Relaxed structures: NbVF6

Biaxial strain was applied to NbVF6 in the (110) plane. Positive strain is tensile. The atoms and the rest of the lattice relaxed, so that the only stress is the imposed one.

NbVF6 (I4/mmm), -1% biaxial strain in the (110) plane, spin-polarized, relaxed in PBEsol (GPAW):
{"group": "Fmmm", "cell": {"a": 7.849, "b": 7.906, "c": 7.998}, "sites": [["F", "8g", 0.2498, 0, 0.5], ["F", "8h", 0, 0.2493, 0.5], ["F", "8i", 0, 0, 0.2503], ["Nb", "4a", 0, 0, 0], ["V", "4b", 0, 0, 0.5]]}

NbVF6 (I4/mmm), +1% biaxial strain in the (110) plane, spin-polarized, relaxed in PBEsol (GPAW):
{"group": "Fmmm", "cell": {"a": 7.975, "b": 8.008, "c": 8.066}, "sites": [["F", "8g", 0.2497, 0, 0], ["F", "8h", 0, 0.2485, 0], ["F", "8i", 0, 0, 0.2491], ["Nb", "4a", 0, 0, 0], ["V", "4b", 0, 0, 0.5]]}

NbVF6 (I4/mmm), +2% biaxial strain in the (110) plane, spin-polarized, relaxed in PBEsol (GPAW):
{"group": "Fmmm", "cell": {"a": 7.964, "b": 8.087, "c": 8.146}, "sites": [["F", "8g", 0.2493, 0, 0], ["F", "8h", 0, 0.2474, 0], ["F", "8i", 0, 0, 0.2482], ["Nb", "4a", 0, 0, 0], ["V", "4b", 0, 0, 0.5]]}

NbVF6 (I4/mmm), +2% biaxial strain in the (110) plane, other dimensions held, spin-polarized, relaxed in PBEsol (GPAW):
{"group": "Fmmm", "cell": {"a": 7.986, "b": 8.087, "c": 8.146}, "sites": [["F", "8g", 0.2492, 0, 0], ["F", "8h", 0, 0.2473, 0], ["F", "8i", 0, 0, 0.2481], ["Nb", "4a", 0, 0, 0], ["V", "4b", 0, 0, 0.5]]}
